Relaxed point defects in Sc7In3N2 (Cmmm)

Each is one defect in a periodic cell, named by the atoms that it adds and removes. Nearby atoms may have rearranged, and its site needn't be the most stable one. Unless it was free, the lattice is the bulk crystal's, which may come from another functional.

One Sc vacancy (In15N10Sc34), relaxed in r2SCAN:
59
Lattice="4.4807 0 -8.7987 -2.2404 11.3181 4.3993 4.4807 22.6362 13.198" pbc="T T T"
Sc 4.479 2.278 -6.634
Sc 2.24 2.321 -4.399
Sc 2.24 6.825 -4.399
Sc 4.48 9.025 -4.381
N 2.24 9.071 -4.399
Sc 2.24 11.286 -4.399
In 2.278 4.466 -2.219
In 4.476 6.902 -2.195
Sc 2.227 9.098 -2.195
In 4.475 11.324 -2.195
N 0 2.101 0
Sc 2.184 6.785 -0.002
Sc 0 9.023 0
N 2.23 9.071 0.002
Sc 2.238 11.328 -0.022
N 2.247 13.553 -0.02
Sc 4.486 13.616 -0.023
Sc 2.27 15.789 0.019
Sc 6.729 15.79 0.038
In 0.004 6.86 2.208
Sc 2.229 9.109 2.201
In -0.005 11.317 2.199
In 4.481 11.319 2.2
Sc 2.222 13.509 2.192
In 4.481 15.723 2.2
In 6.726 18.22 2.195
Sc 4.481 20.456 2.2
N 2.242 9.097 4.4
Sc 2.222 11.329 4.397
N 2.208 13.558 4.393
Sc 4.475 13.616 4.423
Sc -0.05 13.672 4.4
Sc 2.232 15.79 4.361
Sc 4.48 18.161 4.379
Sc 2.23 20.329 4.402
Sc 6.722 20.343 4.381
N 4.479 20.415 4.399
Sc 4.5 22.647 4.401
N 4.513 24.876 4.406
Sc 2.24 13.528 6.599
In 0.057 15.793 6.613
In 4.424 15.793 6.585
In 2.24 18.194 6.599
Sc 4.492 20.427 6.598
In 6.726 22.635 6.6
Sc 4.499 24.828 6.607
In 6.683 27.102 6.618
Sc 0.001 18.161 8.819
Sc 2.251 20.329 8.796
N 4.491 20.389 8.797
Sc 4.483 22.646 8.82
N 4.474 24.872 8.818
Sc 4.451 27.107 8.779
Sc 4.494 20.416 10.994
In 2.246 22.642 10.993
Sc 4.482 24.914 11.034
In 4.476 29.496 10.99
Sc 2.29 24.991 13.197
Sc 2.297 29.421 13.2
